Relaxed surfaces of LiMnF3 (R3c)

Miller indices refer to the conventional cell with roughly a = 5.3 Å, c = 14.5 Å. A slab's termination, or an adsorbate's site, needn't be the most stable one. Unless it was free, the lattice is the bulk crystal's, which may come from another functional.

A (11-20) slab (24 F, 8 Li and 8 Mn atoms), relaxed in r2SCAN+U:
40
Lattice="5.5511 0 0 0.6589 7.5853 0 0 0 24.1337" pbc="T T F"
F 1.516 4.274 7.393
F 4.438 5.943 7.353
F 2.895 1.911 7.502
Li 0.574 5.657 8.047
Li 1.111 2.475 8.145
Mn 2.857 0.014 8.224
Mn 3.358 4.096 8.193
F 0.835 0.553 8.657
F 5.043 3.242 8.978
F 2.839 5.865 9.307
F 2.179 3.089 9.8
F 5.708 5.803 9.879
F 3.709 0.566 10.023
Mn 0.186 0.094 10.62
Mn 0.525 3.928 10.739
Li 3.545 2.275 10.857
Li 3.859 6.131 10.884
F 5.56 1.985 11.521
F 4.084 4.287 11.508
F 2.361 6.908 11.839
F 5.137 6.908 12.295
F 2.785 1.986 12.613
F 1.308 4.287 12.626
Li 1.083 6.13 13.249
Li 0.77 2.276 13.276
Mn 3.301 3.929 13.395
Mn 2.962 0.095 13.514
F 0.934 0.568 14.111
F 4.954 3.089 14.334
F 2.933 5.804 14.255
F 5.615 5.865 14.826
F 2.268 3.244 15.157
F 3.61 0.552 15.478
Mn 0.082 0.014 15.908
Mn 0.582 4.097 15.94
Li 3.886 2.475 15.989
Li 3.349 5.656 16.087
F 5.671 1.911 16.631
F 4.292 4.274 16.742
F 1.662 5.943 16.781

A (01-12) slab (18 F, 6 Li and 6 Mn atoms), relaxed in r2SCAN+U with the first 10 atoms held:
30
Lattice="5.2112 0 0 0 5.5511 0 0 0 24.1756" pbc="T T F"
F 4.33 0.264 10.933
F 3.487 3.04 10.933
Li 2.606 1.08 11.244
Li 0 3.856 11.244
F 1.018 2.377 11.96
F 1.587 5.152 11.96
Mn 0 0.787 12.846
Mn 2.606 3.563 12.846
F 3.312 1.55 13.243
F 4.505 4.325 13.243
F 1.64 2.366 7.247
F 0.967 5.143 7.248
Li 2.452 0.667 7.42
Li 0.157 3.44 7.431
F 4.202 2.015 8.149
F 3.613 4.791 8.149
Mn 0.031 0.381 8.903
Mn 2.572 3.157 8.903
F 1.852 1.175 9.586
F 0.749 3.948 9.584
F 0.876 0.537 14.82
F 1.732 3.313 14.821
Li 2.6 1.344 14.919
Li 0.007 4.119 14.919
F 3.577 0.054 16.04
F 4.24 2.829 16.039
Mn 0.101 1.142 16.658
Mn 2.506 3.917 16.659
F 1.746 2.139 17.307
F 0.86 4.915 17.307

A (11-26) slab (36 F, 12 Li and 12 Mn atoms), relaxed in r2SCAN+U with the first 25 atoms held:
60
Lattice="7.6139 0 0 -3.5668 8.2915 0 0 0 24.8733" pbc="T T F"
F 2.43 2.597 10.616
F 3.396 0.02 10.733
Li -0.996 4.485 10.782
Li 2.811 4.485 10.782
F 1.036 5.248 10.824
F 6.237 0.935 11.203
Mn 0.574 1.885 11.245
Mn 4.381 1.885 11.245
F 4.843 3.917 11.295
F 3.637 6.391 11.412
F -1.137 5.975 12.354
F -0.17 3.398 12.47
Li -0.756 7.863 12.52
Li 3.051 7.863 12.52
F 1.036 0.336 12.562
F 2.67 4.314 12.941
Mn 0.814 5.263 12.983
Mn 4.621 5.263 12.983
F 1.276 7.296 13.033
F 3.637 1.478 13.15
F 6.477 1.062 14.092
F 3.877 6.777 14.208
Li -0.756 2.95 14.258
Li 3.051 2.95 14.258
F 5.083 3.714 14.3
F -1.309 3.106 7.173
F 4.866 5.637 7.285
Li -1.076 6.284 7.275
F 2.41 2.717 7.618
F 0.512 5.41 7.712
Mn 0.553 3.433 7.905
Mn 4.411 3.667 7.865
F -0.568 7.868 7.985
Li 2.636 1.126 8.885
F 2.421 7.558 8.936
F 4.628 1.954 9.094
F 3.309 4.851 9.117
Li 6.327 1.066 9.201
Mn 4.299 6.712 9.326
F 0.701 0.575 9.423
Mn 0.55 6.796 9.418
F -1.437 5.865 9.602
F -0.36 3.024 9.703
Mn 0.848 0.341 14.694
Mn 4.595 0.282 14.693
F 1.329 2.387 14.881
F 0.011 4.829 14.86
F -0.865 7.669 14.872
F 2.935 4.222 16.063
F 4.381 1.761 16.196
Li 3.54 6.605 16.154
F 1.854 7.502 16.216
Li -0.676 6.249 16.277
Mn 4.944 3.74 16.394
Mn 0.968 3.819 16.447
F 0.233 0.075 16.596
F -0.848 2.728 16.584
F -2.439 5.692 16.583
Li 6.225 0.859 16.812
F 0.244 5.25 17.535

A (10-17) slab (36 F, 12 Li and 12 Mn atoms), relaxed in r2SCAN+U with the first 24 atoms held:
60
Lattice="5.2112 0 0 -2.6056 11.5175 0 0 0 25.6836" pbc="T T F"
Mn 0 0.062 10.837
Li 0 9.952 10.796
F -0.706 8.158 10.936
F 3.624 3.067 11.232
Li 0 6.257 11.71
F 1.724 9.771 11.65
F 0.706 4.462 11.85
Mn 2.606 7.884 11.751
F -1.018 10.889 12.146
Li 0 2.561 12.624
F 3.487 6.075 12.564
Mn 2.606 4.188 12.665
F 4.505 0.767 12.764
F 1.018 7.193 13.06
F 1.724 2.38 13.478
Li 2.606 10.383 13.538
Mn 2.606 0.493 13.579
F -1.9 8.589 13.678
F 4.193 3.498 13.974
F 0.881 10.202 14.392
Li 2.606 6.687 14.452
Mn 0 8.314 14.493
F 1.9 4.893 14.592
F -1.587 11.32 14.888
F 1.921 11.181 7.238
Li -0.033 1.363 7.564
F 1.744 1.324 7.758
F 3.25 7.653 8.09
Li 2.52 9.41 8.09
Mn 0.059 11.136 8.087
F 0.7 9.133 8.352
F 4.232 2.54 8.515
F 1.764 4.175 9.035
Li 2.577 5.785 9.08
Mn -0.197 7.462 9.055
F -1.573 10.361 9.293
Li 2.537 2.426 9.368
F -0.879 5.618 9.66
F 3.37 0.077 9.933
Mn -0.016 3.678 9.959
F 1.531 6.897 10.165
F 0.952 1.856 10.504
F -0.951 6.472 15.306
F 3.345 1.208 15.529
Li 2.582 3.009 15.529
Mn -0.005 4.535 15.606
F 1.658 7.531 15.757
F 0.8 2.649 16.174
F -0.669 9.022 16.318
Li -0.022 10.81 16.296
Mn 0.016 0.792 16.441
F 3.431 4.262 16.723
F 1.581 10.652 17.111
F 0.798 5.501 17.269
Mn 2.697 6.143 17.28
Li 0.304 7.466 17.252
Mn 3.025 9.29 17.747
F -1.261 11.223 17.659
F -1.223 7.354 18.186
F 1.608 8.016 18.344

A (01-15) slab (30 F, 10 Li and 10 Mn atoms), relaxed in r2SCAN+U with the first 17 atoms held:
50
Lattice="5.2112 0 0 2.6056 8.8509 0 0 0 26.1601" pbc="T T F"
F 6.092 4.116 11.253
F 4.505 8.122 11.512
F 3.624 3.076 11.897
Li 2.606 4.719 11.884
Mn 2.606 1.261 12.016
F 6.936 6.623 12.442
F 0.706 1.779 12.702
F 4.193 5.584 13.087
Li 5.211 7.227 13.073
Mn 5.211 3.769 13.205
F 3.487 0.28 13.631
F 1.9 4.287 13.891
Li 5.211 0.884 14.263
F 3.624 8.092 14.276
Mn 2.606 6.276 14.395
F 4.33 2.788 14.821
F 5.917 6.795 15.08
F 0.988 1.844 7.162
F 4.495 5.854 7.817
F 3.292 0.524 7.935
Mn 2.529 2.492 8.277
Li 5.148 7.616 8.266
F 1.858 4.386 8.388
Li 2.801 5.999 8.516
Mn 5.17 0.92 8.592
F 3.415 7.961 8.841
F 4.417 2.929 9.139
Mn 5.312 4.946 9.452
F 6.389 6.799 9.455
F 1.583 1.735 10.019
F 3.466 5.59 10.363
F 4.346 0.635 10.695
Li 5.206 2.355 10.926
Mn 2.654 7.543 10.854
Li 2.578 3.419 15.416
F 1.606 1.745 15.534
Mn 5.246 8.753 15.505
F 3.488 5.205 15.931
F 4.512 0.473 16.253
Mn 5.176 2.506 16.814
F 6.352 4.194 16.811
Li 5.437 6.322 17.322
F 4.684 8.242 17.413
F 3.265 2.761 17.655
Li 2.808 8.417 17.711
Mn 2.784 4.92 17.879
F 7.16 6.793 17.866
Li 2.371 1.18 18.167
F 0.61 1.359 18.401
F 4.532 5.383 18.597

A (11-23) slab (120 F, 40 Li and 40 Mn atoms), relaxed in r2SCAN+U with the first 68 atoms held:
200
Lattice="9.0261 0 0 3.0087 21.3734 0 0 0 25.6541" pbc="T T F"
F 2.908 0.886 10.721
F 1.403 6.23 10.721
F 8.925 11.573 10.721
F 7.421 16.916 10.721
Li 3.009 2.951 11.387
Li 1.504 8.294 11.387
Li 9.026 13.637 11.387
Li 7.522 18.981 11.387
Mn 9.026 2.408 11.69
Mn 7.522 7.751 11.69
Mn 6.017 13.095 11.69
Mn 4.513 18.438 11.69
F 8.925 4.471 12.355
F 7.421 9.814 12.355
F 5.916 15.157 12.355
F 4.412 20.501 12.355
Li 6.017 0.914 12.524
F 3.189 4.538 12.475
Li 4.513 6.257 12.524
F 1.685 9.881 12.475
Li 3.009 11.601 12.524
F 9.206 15.224 12.475
Li 10.53 16.944 12.524
F 7.702 20.568 12.475
F 5.938 4.623 12.628
F 4.434 9.966 12.628
F 2.929 15.31 12.628
F 10.451 20.653 12.628
F 4.434 2.005 12.724
F 2.929 7.348 12.724
F 10.451 12.691 12.724
F 8.947 18.035 12.724
Mn 3.009 0.372 12.827
Mn 1.504 5.715 12.827
Mn 9.026 11.058 12.827
Mn 7.522 16.402 12.827
F 1.685 2.09 12.876
F 9.206 7.433 12.876
F 7.702 12.777 12.876
F 6.198 18.12 12.876
F 7.421 2.157 12.996
F 5.916 7.5 12.996
F 4.412 12.844 12.996
F 2.908 18.187 12.996
Li 7.522 4.221 13.661
Li 6.017 9.564 13.661
Li 4.513 14.908 13.661
Li 3.009 20.251 13.661
Mn 4.513 3.678 13.964
Mn 3.009 9.022 13.964
Mn 10.53 14.365 13.964
Mn 9.026 19.709 13.964
F 5.916 0.398 14.63
F 4.412 5.741 14.63
F 2.908 11.085 14.63
F 10.429 16.428 14.63
F 0.18 0.465 14.75
Li 1.504 2.185 14.799
F 7.702 5.808 14.75
Li 9.026 7.528 14.799
F 6.198 11.152 14.75
Li 7.522 12.871 14.799
F 4.693 16.495 14.75
Li 6.017 18.215 14.799
F 2.929 0.55 14.903
F 1.425 5.894 14.903
F 8.947 11.237 14.903
F 7.442 16.58 14.903
F 9.042 2.503 7.484
F 3.998 18.568 7.569
F 7.385 7.646 7.741
F 6.114 12.58 7.795
F 3.358 2.259 7.917
F 1.822 7.515 7.934
F 9.301 12.805 7.861
F 9.825 18.104 7.871
Mn 6.034 9.215 8.013
Li 10.657 14.332 7.979
F 6.556 18.061 7.968
Li 4.636 3.687 8.118
F 4.651 7.624 8.125
Li 2.993 9.024 8.146
Li 8.756 19.584 8.134
F 7.366 20.826 8.127
F 6.331 1.954 8.196
Li 7.738 3.849 8.15
F 3.196 4.871 8.168
F 1.512 10.094 8.244
F 2.909 12.964 8.166
F 9.009 15.356 8.154
Mn 4.835 16.795 8.171
Mn 5.575 19.822 8.242
Mn 1.701 3.444 8.267
Mn 9.158 8.562 8.333
Mn 7.587 13.784 8.263
Li 11.412 18.891 8.332
F 6.124 4.763 8.426
F 9.263 4.893 8.427
F 7.759 10.154 8.397
F 4.378 10.288 8.404
F 6.201 15.379 8.435
F 3.063 15.755 8.376
F 10.403 20.555 8.438
Mn 8.192 1.032 8.52
F 4.18 21.304 8.489
Li 4.583 12.637 8.708
Li 6.212 6.58 8.789
Mn 4.57 1.169 9.297
Mn 3.052 6.538 9.339
Mn 10.538 11.898 9.267
Mn 8.97 16.985 9.338
F 8.768 19.123 10.036
F 4.496 3.161 10.11
F 7.792 3.317 10.146
F 2.96 8.529 10.145
F 10.42 13.932 10.149
Li 9.048 5.052 10.244
F 6.178 8.724 10.159
F 3.044 19.263 10.232
F 1.46 3.275 10.34
Li 7.56 10.419 10.28
F 4.672 13.971 10.287
Li 6.134 15.507 10.345
F 5.769 19.504 10.321
F 7.421 6.106 10.429
F 8.956 8.647 10.398
F 7.453 14.025 10.402
F 4.602 16.777 10.369
Li 4.431 21.087 10.414
F 8.792 0.688 10.538
F 5.954 11.399 10.545
Mn 2.981 15.204 10.454
F 6.078 0.624 10.62
Mn 6.053 4.42 10.584
F 4.686 6.075 10.568
Mn 4.439 9.932 10.56
F 10.601 16.793 10.633
Mn 10.34 20.31 10.64
F 3.066 11.476 10.662
Mn 7.524 1.618 15.019
F 8.961 3.237 14.984
Mn 6.018 6.936 15.043
F 7.448 8.62 15.004
Mn 4.54 12.349 15.005
Mn 3.057 17.671 14.983
F 6.191 3.326 15.145
F 4.667 8.679 15.149
F 4.461 19.283 15.052
F 10.718 19.34 15.148
F 2.894 3.354 15.217
F 3.229 13.991 15.151
F 8.988 13.93 15.318
F 7.478 19.273 15.261
F 1.459 8.857 15.409
F 6.048 13.825 15.494
Li 10.387 10.741 15.721
Mn 9.113 4.845 16.242
Li 3.172 5.586 16.197
Mn 4.842 20.952 16.288
Mn 7.253 10.135 16.383
Mn 6.642 15.904 16.585
Li 10.013 16.439 16.681
Li 3.377 14.409 16.972
Li 10.89 19.52 17.019
Li 5.648 0.478 17.057
F 7.311 1.453 17.067
F 1.471 1.633 17.092
Li 5.972 3.447 17.069
F 3.072 7.256 17.06
F 6.082 7.326 17.092
Li 4.571 8.289 17.06
F 7.524 12.054 17.149
F 2.564 17.568 17.057
F 5.809 17.805 17.091
F 4.447 4.55 17.171
F 8.917 6.807 17.18
F 1.725 11.86 17.208
Mn 3.079 2.99 17.269
F 4.381 12.704 17.307
Mn 9.205 13.341 17.259
Mn 7.593 18.981 17.291
F 1.722 4.531 17.426
F 5.234 10.077 17.407
Li 6.166 13.331 17.38
F 10.641 14.775 17.431
F 8.421 17.097 17.359
F 7.477 4.514 17.489
Mn 1.346 8.198 17.455
F 8.874 9.59 17.489
F 9.245 20.128 17.541
F 3.232 20.583 17.544
F 4.746 1.95 17.584
F 4.805 15.398 17.571
F 6.385 20.562 17.595
Li 8.891 0.976 17.734
Li 4.227 17.136 17.694
Li 7.257 6.246 17.835
F 7.547 14.491 17.831
Mn 3.493 11.026 17.91
F 2.597 9.454 18.595

A (0001) slab (72 F, 24 Li and 24 Mn atoms), relaxed in r2SCAN+U with the first 56 atoms held:
120
Lattice="10.4225 0 0 -5.2112 9.0261 0 0 0 29.1298" pbc="T T F"
F 3.624 0.101 11.805
F 8.835 0.101 11.805
F 0.881 1.324 11.805
F 6.092 1.324 11.805
F 3.312 3.088 11.805
F 8.523 3.088 11.805
F 1.018 4.614 11.805
F 6.23 4.614 11.805
F -1.724 5.837 11.805
F 3.487 5.837 11.805
F 0.706 7.601 11.805
F 5.917 7.601 11.805
Li 2.606 1.504 12.66
Li 7.817 1.504 12.66
Li 0 6.017 12.66
Li 5.211 6.017 12.66
Mn 0 0 13.281
Mn 5.211 0 13.281
Mn -2.606 4.513 13.281
Mn 2.606 4.513 13.281
F 1.9 0.079 14.137
F 7.111 0.079 14.137
F 4.193 1.605 14.137
F 9.404 1.605 14.137
F 1.724 2.828 14.137
F 6.936 2.828 14.137
F -0.706 4.592 14.137
F 4.505 4.592 14.137
F 1.587 6.118 14.137
F 6.798 6.118 14.137
F -0.881 7.341 14.137
F 4.33 7.341 14.137
Li 0 3.009 14.992
Li 5.211 3.009 14.992
Li -2.606 7.522 14.992
Li 2.606 7.522 14.992
Mn 2.606 1.504 15.614
Mn 7.817 1.504 15.614
Mn 0 6.017 15.614
Mn 5.211 6.017 15.614
F 0.706 1.584 16.47
F 5.917 1.584 16.47
F -1.587 3.11 16.47
F 3.624 3.11 16.47
F 0.881 4.333 16.47
F 6.092 4.333 16.47
F -1.9 6.097 16.47
F 3.312 6.097 16.47
F -4.193 7.623 16.47
F 1.018 7.623 16.47
F -1.724 8.846 16.47
F 3.487 8.846 16.47
Li 0 0 17.325
Li 5.211 0 17.325
Li -2.606 4.513 17.325
Li 2.606 4.513 17.325
Li -2.606 7.522 6.708
F 2.81 0.301 6.931
F -1.145 6.442 6.932
F 6.151 6.797 6.931
Mn 2.672 1.302 8.557
Mn -0.209 6.061 8.557
Mn 5.353 6.177 8.557
F 1.817 2.97 9.397
F 4.337 4.601 9.397
F 1.664 5.968 9.397
F 4.451 1.582 9.542
F -0.855 4.38 9.542
F 4.221 7.577 9.542
F -0.676 1.5 9.563
F 6.855 3.178 9.563
F -3.31 6.03 9.567
F -0.961 7.658 9.567
F -3.546 8.878 9.567
F 1.637 8.861 9.563
Mn 7.817 1.504 9.9
Li 2.606 4.513 10.094
Li 5.124 0.018 10.383
Li -2.547 4.58 10.383
Li 5.24 8.942 10.384
Mn 0.178 3.025 10.752
Mn 5.108 3.155 10.752
Mn 2.53 7.36 10.752
Mn -2.606 7.522 10.859
Mn 0.048 3.01 17.902
Mn 5.211 3.009 17.91
Mn -2.629 7.479 17.901
Mn 2.58 7.563 17.902
F 1.602 0.039 18.815
F 9.587 1.368 18.815
F -0.99 4.577 18.804
F 1.742 5.88 18.804
F -0.752 7.595 18.804
F 4.444 7.619 18.815
F 6.777 0.154 18.865
F 1.956 3.08 18.865
F 6.901 5.792 18.865
F 4.352 1.451 19.017
F 6.99 3.043 19.017
F 4.293 4.532 19.017
Li 2.513 1.35 19.823
Li 7.997 1.502 19.823
Li 5.124 6.175 19.823
Li 0 6.017 20.12
Mn -2.514 4.522 20.203
Mn 2.552 4.588 20.204
Mn -0.038 8.942 20.204
Mn 0 0 20.302
F 8.524 0.088 21.072
F 1.026 1.6 21.072
F 0.776 4.522 21.123
F -1.683 6.093 21.123
F 6.084 7.337 21.072
F 0.907 7.437 21.123
F 3.417 0.13 21.15
F 8.602 2.894 21.15
F 3.616 6.002 21.15
Li -0.046 2.971 21.488
Li 2.661 7.501 21.488
Li -2.615 7.58 21.488
